Relaxed structures from a DFT study of di-sec-butylamine adsorbed on bare Cu(111)

They can include metastable forms and reference structures, such as a clean host or a free molecule. Learned potentials proposed many of the starting structures, and made any amorphous part.

A slab (C8Cu108H19N), relaxed in r2SCAN+rVV10 with the first 54 atoms held:
136
Lattice="13.0813 0 0 -6.5407 11.3288 0 0 0 30" pbc="T T F"
Cu 2.907 0 5
Cu 7.267 0 5
Cu 11.628 0 5
Cu 0.727 1.259 5
Cu 5.087 1.259 5
Cu 9.448 1.259 5
Cu -1.454 2.518 5
Cu 2.907 2.518 5
Cu 7.267 2.518 5
Cu 0.727 3.776 5
Cu 5.087 3.776 5
Cu 9.448 3.776 5
Cu -1.454 5.035 5
Cu 2.907 5.035 5
Cu 7.267 5.035 5
Cu -3.634 6.294 5
Cu 0.727 6.294 5
Cu 5.087 6.294 5
Cu -1.454 7.553 5
Cu 2.907 7.553 5
Cu 7.267 7.553 5
Cu -3.634 8.811 5
Cu 0.727 8.811 5
Cu 5.087 8.811 5
Cu -5.814 10.07 5
Cu -1.454 10.07 5
Cu 2.907 10.07 5
Cu 1.454 0 7.056
Cu 5.814 0 7.056
Cu 10.174 0 7.056
Cu -0.727 1.259 7.056
Cu 3.634 1.259 7.056
Cu 7.994 1.259 7.056
Cu 1.454 2.518 7.056
Cu 5.814 2.518 7.056
Cu 10.174 2.518 7.056
Cu -0.727 3.776 7.056
Cu 3.634 3.776 7.056
Cu 7.994 3.776 7.056
Cu -2.907 5.035 7.056
Cu 1.454 5.035 7.056
Cu 5.814 5.035 7.056
Cu -0.727 6.294 7.056
Cu 3.634 6.294 7.056
Cu 7.994 6.294 7.056
Cu -2.907 7.553 7.056
Cu 1.454 7.553 7.056
Cu 5.814 7.553 7.056
Cu -5.087 8.811 7.056
Cu -0.727 8.811 7.056
Cu 3.634 8.811 7.056
Cu -2.907 10.07 7.056
Cu 1.454 10.07 7.056
Cu 5.814 10.07 7.056
Cu 0.004 0.006 9.136
Cu 2.15 1.245 9.144
Cu 6.539 1.245 9.097
Cu 10.89 1.246 9.086
Cu 0.005 2.483 9.14
Cu 4.354 2.501 9.097
Cu 8.714 2.506 9.099
Cu 2.173 3.762 9.098
Cu 6.536 3.762 9.097
Cu 10.895 3.766 9.091
Cu -0.01 5.022 9.092
Cu 4.355 5.02 9.096
Cu 8.713 5.022 9.1
Cu -2.191 6.285 9.096
Cu 2.17 6.281 9.095
Cu 6.531 6.277 9.097
Cu -0.009 7.541 9.098
Cu 4.349 7.532 9.095
Cu 8.711 7.537 9.097
Cu -2.186 8.799 9.098
Cu 2.172 8.795 9.098
Cu 6.528 8.794 9.087
Cu -4.367 10.055 9.092
Cu -0.006 10.057 9.099
Cu 4.353 10.05 9.087
Cu -2.185 11.317 9.093
Cu 2.173 11.314 9.098
Cu 5.086 1.235 11.13
Cu 9.428 1.239 11.138
Cu 2.917 2.511 11.126
Cu 7.257 2.497 11.14
Cu 11.592 2.5 11.11
Cu 0.714 3.779 11.118
Cu 5.087 3.762 11.133
Cu 9.431 3.759 11.14
Cu -1.472 5.021 11.126
Cu 2.902 5.028 11.128
Cu 7.257 5.014 11.139
Cu 0.715 6.283 11.134
Cu 5.077 6.274 11.142
Cu 9.435 6.273 11.141
Cu -1.465 7.531 11.14
Cu 2.895 7.533 11.141
Cu 7.254 7.521 11.136
Cu -3.641 8.779 11.131
Cu 0.716 8.79 11.139
Cu 5.07 8.783 11.125
Cu -1.457 10.044 11.138
Cu 2.888 10.044 11.135
Cu 7.254 10.019 11.097
Cu -3.623 11.29 11.116
Cu 0.718 11.307 11.141
Cu 5.045 11.304 11.096
Cu 0.737 1.242 11.381
H 6.769 10.384 13.196
H 2.664 2.949 13.318
H 0.421 3.844 13.403
N 0.5 1.084 13.545
H -0.495 1.295 13.47
H -3.878 10.741 13.652
H 11.321 2.778 13.914
H 4.417 10.094 13.918
C -5.995 11.001 14.058
H 3.144 1.478 14.178
C 2.537 2.377 14.25
H 10.882 0.477 14.326
C 0.277 3.406 14.407
C 1.062 2.1 14.486
C -4.603 10.553 14.451
H -4.617 9.476 14.626
C -1.211 3.303 14.704
C 4.614 10.819 14.713
H -1.66 4.295 14.765
H 2.933 2.999 15.056
H 0.749 4.109 15.099
C 6.065 10.741 15.169
H -4.256 11.04 15.365
H 0.941 1.705 15.505
H 3.932 10.603 15.536
H -1.397 2.785 15.65
H 6.262 9.736 15.555
H 12.785 0.095 16.008

A slab (C8Cu108H19N), relaxed in r2SCAN+rVV10 with the first 54 atoms held:
136
Lattice="13.0813 0 0 -6.5407 11.3288 0 0 0 30" pbc="T T F"
Cu 2.907 0 5
Cu 7.267 0 5
Cu 11.628 0 5
Cu 0.727 1.259 5
Cu 5.087 1.259 5
Cu 9.448 1.259 5
Cu -1.454 2.518 5
Cu 2.907 2.518 5
Cu 7.267 2.518 5
Cu 0.727 3.776 5
Cu 5.087 3.776 5
Cu 9.448 3.776 5
Cu -1.454 5.035 5
Cu 2.907 5.035 5
Cu 7.267 5.035 5
Cu -3.634 6.294 5
Cu 0.727 6.294 5
Cu 5.087 6.294 5
Cu -1.454 7.553 5
Cu 2.907 7.553 5
Cu 7.267 7.553 5
Cu -3.634 8.811 5
Cu 0.727 8.811 5
Cu 5.087 8.811 5
Cu -5.814 10.07 5
Cu -1.454 10.07 5
Cu 2.907 10.07 5
Cu 1.454 0 7.056
Cu 5.814 0 7.056
Cu 10.174 0 7.056
Cu -0.727 1.259 7.056
Cu 3.634 1.259 7.056
Cu 7.994 1.259 7.056
Cu 1.454 2.518 7.056
Cu 5.814 2.518 7.056
Cu 10.174 2.518 7.056
Cu -0.727 3.776 7.056
Cu 3.634 3.776 7.056
Cu 7.994 3.776 7.056
Cu -2.907 5.035 7.056
Cu 1.454 5.035 7.056
Cu 5.814 5.035 7.056
Cu -0.727 6.294 7.056
Cu 3.634 6.294 7.056
Cu 7.994 6.294 7.056
Cu -2.907 7.553 7.056
Cu 1.454 7.553 7.056
Cu 5.814 7.553 7.056
Cu -5.087 8.811 7.056
Cu -0.727 8.811 7.056
Cu 3.634 8.811 7.056
Cu -2.907 10.07 7.056
Cu 1.454 10.07 7.056
Cu 5.814 10.07 7.056
Cu 2.179 1.248 9.092
Cu 6.534 1.244 9.097
Cu 10.891 1.247 9.092
Cu -0.006 2.505 9.092
Cu 4.356 2.505 9.098
Cu 8.715 2.503 9.093
Cu -2.178 3.785 9.145
Cu 2.174 3.767 9.094
Cu 6.533 3.762 9.099
Cu -0.036 5.023 9.148
Cu 4.356 5.022 9.098
Cu 8.709 5.02 9.089
Cu -2.179 6.261 9.139
Cu 2.172 6.278 9.096
Cu 6.532 6.281 9.098
Cu -0.005 7.539 9.095
Cu 4.354 7.538 9.098
Cu 8.713 7.541 9.09
Cu -2.189 8.798 9.092
Cu 2.176 8.797 9.095
Cu 6.532 8.799 9.099
Cu -4.371 10.063 9.094
Cu -0.007 10.058 9.094
Cu 4.35 10.053 9.094
Cu -2.189 11.319 9.095
Cu 2.17 11.311 9.094
Cu 6.53 11.315 9.093
Cu 0.731 1.223 11.111
Cu 5.077 1.24 11.139
Cu 9.43 1.233 11.123
Cu 2.902 2.495 11.137
Cu 7.249 2.494 11.136
Cu 11.618 2.484 11.104
Cu 0.735 3.753 11.115
Cu 5.077 3.756 11.14
Cu 9.414 3.757 11.12
Cu 2.904 5.015 11.134
Cu 7.248 5.015 11.14
Cu 0.73 6.282 11.128
Cu 5.075 6.274 11.139
Cu 9.409 6.276 11.11
Cu -1.46 7.547 11.108
Cu 2.902 7.537 11.135
Cu 7.247 7.536 11.137
Cu -3.654 8.799 11.117
Cu 0.726 8.803 11.125
Cu 5.074 8.791 11.14
Cu 7.254 10.049 11.139
Cu -1.463 10.063 11.124
Cu 2.897 10.051 11.141
Cu -3.641 11.308 11.139
Cu 0.716 11.31 11.14
Cu 5.074 11.297 11.125
Cu -1.469 5.023 11.442
H -1.194 2.275 13.091
H -1.314 7.746 13.149
H 9.549 3.027 13.525
H 0.766 6.178 13.478
H 0.143 3.296 13.618
H -2.728 5.343 13.669
N -1.752 5.07 13.767
H -3.7 7.131 13.778
C -0.747 2.768 13.978
C -1.589 7.531 14.2
H -3.342 8.796 14.166
C -3.074 7.766 14.415
H 0.345 0.981 14.493
C 9.913 3.201 14.546
C -1.76 3.77 14.517
C 0.415 6.033 14.509
C -1.096 6.143 14.574
H 0.772 5.059 14.846
H -1.01 8.253 14.785
C -0.347 1.682 14.963
H 9.217 3.881 15.044
H 9.886 2.244 15.067
H 0.879 6.8 15.13
H 11.871 1.11 15.307
H -1.462 4.001 15.55
H -3.355 7.584 15.457
H -1.405 5.983 15.621
H 0.149 2.111 15.838

A slab (C8Cu108H19N), relaxed in r2SCAN+rVV10 with the first 54 atoms held:
136
Lattice="13.0813 0 0 -6.5407 11.3288 0 0 0 30" pbc="T T F"
Cu 2.907 0 5
Cu 7.267 0 5
Cu 11.628 0 5
Cu 0.727 1.259 5
Cu 5.087 1.259 5
Cu 9.448 1.259 5
Cu -1.454 2.518 5
Cu 2.907 2.518 5
Cu 7.267 2.518 5
Cu 0.727 3.776 5
Cu 5.087 3.776 5
Cu 9.448 3.776 5
Cu -1.454 5.035 5
Cu 2.907 5.035 5
Cu 7.267 5.035 5
Cu -3.634 6.294 5
Cu 0.727 6.294 5
Cu 5.087 6.294 5
Cu -1.454 7.553 5
Cu 2.907 7.553 5
Cu 7.267 7.553 5
Cu -3.634 8.811 5
Cu 0.727 8.811 5
Cu 5.087 8.811 5
Cu -5.814 10.07 5
Cu -1.454 10.07 5
Cu 2.907 10.07 5
Cu 1.454 0 7.056
Cu 5.814 0 7.056
Cu 10.174 0 7.056
Cu -0.727 1.259 7.056
Cu 3.634 1.259 7.056
Cu 7.994 1.259 7.056
Cu 1.454 2.518 7.056
Cu 5.814 2.518 7.056
Cu 10.174 2.518 7.056
Cu -0.727 3.776 7.056
Cu 3.634 3.776 7.056
Cu 7.994 3.776 7.056
Cu -2.907 5.035 7.056
Cu 1.454 5.035 7.056
Cu 5.814 5.035 7.056
Cu -0.727 6.294 7.056
Cu 3.634 6.294 7.056
Cu 7.994 6.294 7.056
Cu -2.907 7.553 7.056
Cu 1.454 7.553 7.056
Cu 5.814 7.553 7.056
Cu -5.087 8.811 7.056
Cu -0.727 8.811 7.056
Cu 3.634 8.811 7.056
Cu -2.907 10.07 7.056
Cu 1.454 10.07 7.056
Cu 5.814 10.07 7.056
Cu 2.177 1.248 9.093
Cu 6.534 1.243 9.097
Cu 10.891 1.246 9.092
Cu -0.008 2.505 9.096
Cu 4.356 2.505 9.097
Cu 8.715 2.503 9.093
Cu -2.179 3.784 9.143
Cu 2.173 3.766 9.095
Cu 6.533 3.761 9.099
Cu -0.033 5.022 9.147
Cu 4.356 5.022 9.097
Cu 8.709 5.019 9.089
Cu -2.178 6.261 9.138
Cu 2.172 6.278 9.096
Cu 6.533 6.281 9.098
Cu -0.005 7.538 9.097
Cu 4.354 7.538 9.098
Cu 8.713 7.541 9.089
Cu -2.188 8.797 9.092
Cu 2.176 8.796 9.095
Cu 6.533 8.798 9.099
Cu -4.371 10.062 9.094
Cu -0.007 10.057 9.095
Cu 4.35 10.053 9.095
Cu -2.188 11.318 9.094
Cu 2.17 11.31 9.094
Cu 6.53 11.314 9.093
Cu 0.725 1.224 11.115
Cu 5.078 1.238 11.139
Cu 9.428 1.232 11.123
Cu 2.906 2.493 11.131
Cu 7.25 2.493 11.136
Cu 11.615 2.484 11.111
Cu 0.733 3.749 11.122
Cu 5.078 3.755 11.139
Cu 9.414 3.757 11.121
Cu 2.905 5.014 11.132
Cu 7.248 5.015 11.138
Cu 0.731 6.281 11.132
Cu 5.076 6.274 11.139
Cu 9.413 6.274 11.107
Cu -1.46 7.542 11.111
Cu 2.903 7.536 11.136
Cu 7.249 7.534 11.136
Cu -3.653 8.797 11.116
Cu 0.725 8.802 11.126
Cu 5.075 8.79 11.139
Cu 7.255 10.049 11.139
Cu -1.463 10.06 11.124
Cu 2.897 10.05 11.14
Cu -3.642 11.306 11.137
Cu 0.716 11.309 11.14
Cu 5.075 11.297 11.125
Cu -1.457 5.011 11.427
H 11.518 2.369 13.151
H -1.41 7.769 13.158
H 0.731 6.275 13.509
H 9.21 3.376 13.643
H 0.663 3.492 13.601
H -2.679 5.442 13.559
N -1.752 5.102 13.806
H -3.771 7.082 13.821
H 0.724 1.765 13.928
C -1.242 2.625 14.18
C -1.67 7.564 14.216
H -3.468 8.767 14.163
C 0.269 2.704 14.252
C -3.161 7.754 14.435
C 0.387 6.161 14.546
C -2.006 3.864 14.623
C -1.127 6.199 14.608
C 9.58 3.588 14.655
H 11.486 1.788 14.791
H -1.113 8.317 14.782
H 0.792 5.226 14.929
H 9.023 4.444 15.045
H 0.81 6.981 15.129
H 9.352 2.718 15.272
H 0.608 2.907 15.272
H -3.428 7.587 15.483
H -1.671 4.093 15.644
H -1.431 6.04 15.655

The free adsorbate (C8H19N), relaxed in r2SCAN+rVV10:
28
C8H19N
C -2.224 -1.618 0.204
C -0.773 -1.751 0.644
C 0.24 -1.448 -0.473
C 1.626 -1.942 -0.083
N 0.271 -0.048 -0.921
C 0.755 0.972 0.017
C 2.233 1.275 -0.222
C -0.047 2.264 -0.144
C -1.517 2.171 0.242
H -2.444 -2.299 -0.622
H -2.455 -0.605 -0.129
H -2.911 -1.853 1.019
H -0.599 -2.773 0.997
H -0.574 -1.099 1.501
H -0.076 -2.019 -1.356
H 1.973 -1.468 0.839
H 1.601 -3.018 0.093
H 2.35 -1.736 -0.871
H -0.654 0.202 -1.245
H 0.632 0.637 1.061
H 2.594 2.018 0.493
H 2.854 0.387 -0.129
H 2.366 1.669 -1.232
H 0.048 2.597 -1.184
H 0.436 3.031 0.467
H -1.982 3.158 0.242
H -1.636 1.745 1.242
H -2.091 1.552 -0.45

A slab (C8Cu108H19N), relaxed in rev-vdW-DF2 with the first 54 atoms held:
136
Lattice="13.2553 0 0 -6.6277 11.4794 0 0 0 30.399" pbc="T T F"
Cu 2.946 0 5.066
Cu 7.364 0 5.066
Cu 11.783 0 5.066
Cu 0.737 1.276 5.066
Cu 5.155 1.276 5.066
Cu 9.574 1.276 5.066
Cu -1.473 2.551 5.066
Cu 2.946 2.551 5.066
Cu 7.364 2.551 5.066
Cu 0.737 3.826 5.066
Cu 5.155 3.826 5.066
Cu 9.574 3.826 5.066
Cu -1.473 5.102 5.066
Cu 2.946 5.102 5.066
Cu 7.364 5.102 5.066
Cu -3.682 6.378 5.066
Cu 0.737 6.378 5.066
Cu 5.155 6.378 5.066
Cu -1.473 7.654 5.066
Cu 2.946 7.654 5.066
Cu 7.364 7.654 5.066
Cu -3.682 8.928 5.066
Cu 0.737 8.928 5.066
Cu 5.155 8.928 5.066
Cu -5.891 10.204 5.066
Cu -1.473 10.204 5.066
Cu 2.946 10.204 5.066
Cu 1.473 0 7.15
Cu 5.891 0 7.15
Cu 10.309 0 7.15
Cu -0.737 1.276 7.15
Cu 3.682 1.276 7.15
Cu 8.1 1.276 7.15
Cu 1.473 2.551 7.15
Cu 5.891 2.551 7.15
Cu 10.309 2.551 7.15
Cu -0.737 3.826 7.15
Cu 3.682 3.826 7.15
Cu 8.1 3.826 7.15
Cu -2.946 5.102 7.15
Cu 1.473 5.102 7.15
Cu 5.891 5.102 7.15
Cu -0.737 6.378 7.15
Cu 3.682 6.378 7.15
Cu 8.1 6.378 7.15
Cu -2.946 7.654 7.15
Cu 1.473 7.654 7.15
Cu 5.891 7.654 7.15
Cu -5.155 8.928 7.15
Cu -0.737 8.928 7.15
Cu 3.682 8.928 7.15
Cu -2.946 10.204 7.15
Cu 1.473 10.204 7.15
Cu 5.891 10.204 7.15
Cu 6.621 1.258 9.218
Cu 11.033 1.259 9.205
Cu 4.409 2.531 9.214
Cu 8.826 2.534 9.218
Cu 2.201 3.809 9.212
Cu 6.62 3.808 9.218
Cu 11.037 3.812 9.21
Cu -0.012 5.086 9.21
Cu 4.411 5.083 9.216
Cu 8.826 5.085 9.218
Cu -2.222 6.365 9.216
Cu 2.197 6.362 9.215
Cu 6.616 6.358 9.217
Cu -0.011 7.638 9.217
Cu 4.406 7.63 9.216
Cu 8.825 7.635 9.216
Cu -2.217 8.912 9.216
Cu 2.199 8.91 9.219
Cu 6.613 8.909 9.207
Cu -4.426 10.187 9.211
Cu -0.008 10.187 9.218
Cu 4.408 10.181 9.206
Cu -2.216 11.465 9.211
Cu 2.199 11.461 9.218
Cu 0.002 0.004 9.258
Cu 2.172 1.258 9.264
Cu 0.003 2.512 9.257
Cu 7.35 10.15 11.246
Cu 5.111 11.447 11.246
Cu 9.553 1.249 11.289
Cu 5.146 1.25 11.284
Cu 2.946 2.535 11.27
Cu 7.35 2.524 11.29
Cu 11.747 2.527 11.255
Cu 0.723 3.821 11.257
Cu 5.146 3.803 11.287
Cu 9.553 3.803 11.288
Cu -1.492 5.081 11.275
Cu 2.936 5.087 11.277
Cu 7.349 5.075 11.289
Cu 0.721 6.359 11.286
Cu 5.141 6.352 11.291
Cu 9.558 6.351 11.29
Cu -1.488 7.626 11.29
Cu 2.931 7.628 11.291
Cu 7.348 7.617 11.287
Cu -3.692 8.893 11.279
Cu 0.722 8.902 11.289
Cu 5.136 8.898 11.278
Cu -1.481 10.174 11.286
Cu 2.924 10.174 11.288
Cu -3.677 11.444 11.261
Cu 0.723 11.453 11.29
Cu 0.732 1.259 11.569
H -5.856 10.472 13.406
H 12.679 0.919 13.646
H 1.934 3.444 13.554
H -0.538 3.585 13.625
H 3 0.068 13.834
N 0.441 1.017 13.767
H 10.987 1.877 14.24
H 5.252 9.461 14.169
C -5.727 11.157 14.276
H 2.83 2.215 14.473
C 1.963 2.885 14.507
C -0.52 3.149 14.645
C -4.253 11.139 14.646
H 4.663 11.085 14.571
C 0.642 2.154 14.726
H -3.936 10.099 14.811
C 11.355 2.595 14.991
H 10.614 3.407 15.019
C 5.229 10.225 14.963
H 2.123 3.616 15.313
H -0.278 3.986 15.321
C 6.645 10.596 15.401
H 2.58 0.226 15.567
H 0.644 1.729 15.749
H 7.148 9.694 15.787
H 4.65 9.818 15.804
H 11.352 2.097 15.973
H 6.616 11.306 16.247

A slab (C8Cu108H19N), relaxed in vdW-DF2 with the first 54 atoms held:
136
Lattice="13.7917 0 0 -6.8958 11.9439 0 0 0 31.629" pbc="T T F"
Cu 3.065 0 5.271
Cu 7.662 0 5.271
Cu 12.259 0 5.271
Cu 0.766 1.327 5.271
Cu 5.363 1.327 5.271
Cu 9.961 1.327 5.271
Cu -1.533 2.655 5.271
Cu 3.065 2.655 5.271
Cu 7.662 2.655 5.271
Cu 0.767 3.981 5.271
Cu 5.363 3.981 5.271
Cu 9.961 3.981 5.271
Cu -1.533 5.308 5.271
Cu 3.065 5.308 5.271
Cu 7.662 5.308 5.271
Cu -3.831 6.636 5.271
Cu 0.766 6.636 5.271
Cu 5.363 6.636 5.271
Cu -1.533 7.963 5.271
Cu 3.065 7.963 5.271
Cu 7.662 7.963 5.271
Cu -3.831 9.289 5.271
Cu 0.767 9.289 5.271
Cu 5.363 9.289 5.271
Cu -6.13 10.617 5.271
Cu -1.533 10.617 5.271
Cu 3.065 10.617 5.271
Cu 1.533 0 7.439
Cu 6.13 0 7.439
Cu 10.726 0 7.439
Cu -0.766 1.327 7.439
Cu 3.831 1.327 7.439
Cu 8.428 1.327 7.439
Cu 1.533 2.655 7.439
Cu 6.13 2.655 7.439
Cu 10.726 2.655 7.439
Cu -0.766 3.981 7.439
Cu 3.831 3.981 7.439
Cu 8.428 3.981 7.439
Cu -3.065 5.308 7.439
Cu 1.533 5.308 7.439
Cu 6.13 5.308 7.439
Cu -0.767 6.636 7.439
Cu 3.831 6.636 7.439
Cu 8.428 6.636 7.439
Cu -3.065 7.963 7.439
Cu 1.533 7.963 7.439
Cu 6.13 7.963 7.439
Cu -5.363 9.289 7.439
Cu -0.767 9.289 7.439
Cu 3.831 9.289 7.439
Cu -3.065 10.617 7.439
Cu 1.533 10.617 7.439
Cu 6.13 10.617 7.439
Cu 2.253 1.296 9.636
Cu 6.884 1.298 9.587
Cu 11.476 1.298 9.574
Cu -0.003 2.602 9.626
Cu 4.584 2.622 9.581
Cu 9.179 2.628 9.588
Cu 2.284 3.952 9.58
Cu 6.883 3.952 9.588
Cu 11.478 3.959 9.577
Cu -0.019 5.28 9.58
Cu 4.584 5.279 9.586
Cu 9.179 5.28 9.59
Cu -2.316 6.61 9.588
Cu 2.281 6.607 9.587
Cu 6.88 6.606 9.589
Cu -0.017 7.936 9.588
Cu 4.579 7.929 9.588
Cu 9.178 7.934 9.589
Cu -2.313 9.262 9.588
Cu 2.282 9.259 9.588
Cu 6.877 9.26 9.577
Cu -4.61 10.587 9.577
Cu -0.016 10.588 9.589
Cu 4.582 10.581 9.574
Cu -2.314 11.918 9.583
Cu 2.283 11.914 9.588
Cu 6.895 11.939 9.63
Cu 5.347 1.281 11.739
Cu 9.933 1.284 11.746
Cu 3.058 2.621 11.717
Cu 12.211 2.62 11.708
Cu 5.347 3.94 11.746
Cu 0.747 3.956 11.714
Cu -1.558 5.266 11.745
Cu 3.048 5.273 11.739
Cu 0.741 6.599 11.746
Cu 7.638 7.914 11.749
Cu -3.849 9.239 11.748
Cu 5.34 9.242 11.739
Cu 3.036 10.568 11.747
Cu 7.65 10.552 11.706
Cu -3.844 11.884 11.73
Cu 5.316 11.891 11.698
Cu 7.64 2.61 11.751
Cu 9.933 3.941 11.752
Cu 7.639 5.265 11.751
Cu 5.341 6.592 11.753
Cu 9.938 6.592 11.753
Cu -1.556 7.918 11.753
Cu 3.042 7.92 11.753
Cu 0.743 9.246 11.751
Cu -1.551 10.571 11.75
Cu 0.745 11.901 11.751
Cu 0.758 1.286 12.066
H 6.17 11.526 14.157
H -0.509 1.917 14.289
H 3.015 2.31 14.25
H 1.11 3.988 14.281
N 0.32 1.355 14.476
H -5.227 10.917 14.61
H 10.734 0.143 14.921
C 13.588 0.029 15.011
H -1.281 3.748 15.021
H 2.933 0.825 15.196
C 2.691 1.886 15.206
H 11.289 1.777 15.283
C 0.901 3.668 15.311
C 1.19 2.153 15.431
C -5.966 11.014 15.408
H 7.406 10.024 15.596
C 11.19 0.769 15.693
C -0.517 4.119 15.711
H -0.586 5.209 15.694
H 1.632 4.187 15.94
H 3.274 2.363 15.998
C 12.542 0.181 16.149
H -5.456 11.337 16.319
H 10.493 0.829 16.532
H 0.939 1.849 16.456
H 5.47 11.127 16.564
H -0.776 3.778 16.718
H 12.959 0.779 16.966

The free adsorbate (C8H19N), relaxed in rev-vdW-DF2:
28
C8H19N
C -2.811 -1.248 0.567
C -2.499 0.039 -0.19
C -1.137 0.643 0.173
C -0.975 2.046 -0.423
N -0.064 -0.275 -0.238
C 1.215 -0.12 0.463
C 1.165 -0.858 1.8
C 2.354 -0.656 -0.409
C 2.629 0.171 -1.665
H -2.874 -1.06 1.65
H -2.021 -1.992 0.399
H -3.77 -1.68 0.247
H -3.283 0.791 0.002
H -2.512 -0.149 -1.279
H -1.086 0.72 1.274
H -1.084 2.005 -1.52
H -1.734 2.741 -0.036
H 0.016 2.467 -0.197
H 0.077 -0.167 -1.245
H 1.436 0.954 0.668
H 2.091 -0.692 2.372
H 0.323 -0.517 2.419
H 1.042 -1.938 1.629
H 2.118 -1.7 -0.681
H 3.267 -0.691 0.207
H 3.494 -0.224 -2.216
H 2.845 1.219 -1.407
H 1.779 0.171 -2.365

The free adsorbate (C8H19N), relaxed in vdW-DF2:
28
C8H19N
C -2.843 -1.257 0.583
C -2.525 0.035 -0.19
C -1.154 0.652 0.172
C -0.999 2.069 -0.43
N -0.064 -0.274 -0.247
C 1.233 -0.122 0.462
C 1.177 -0.868 1.81
C 2.383 -0.664 -0.416
C 2.676 0.174 -1.677
H -2.887 -1.064 1.659
H -2.074 -2.01 0.407
H -3.808 -1.669 0.28
H -3.306 0.78 -0.001
H -2.54 -0.164 -1.27
H -1.1 0.731 1.263
H -1.099 2.029 -1.52
H -1.765 2.748 -0.048
H -0.023 2.497 -0.195
H 0.075 -0.161 -1.249
H 1.451 0.942 0.669
H 2.098 -0.711 2.376
H 0.343 -0.521 2.424
H 1.045 -1.94 1.639
H 2.146 -1.697 -0.698
H 3.287 -0.705 0.199
H 3.537 -0.226 -2.216
H 2.899 1.212 -1.412
H 1.835 0.183 -2.375
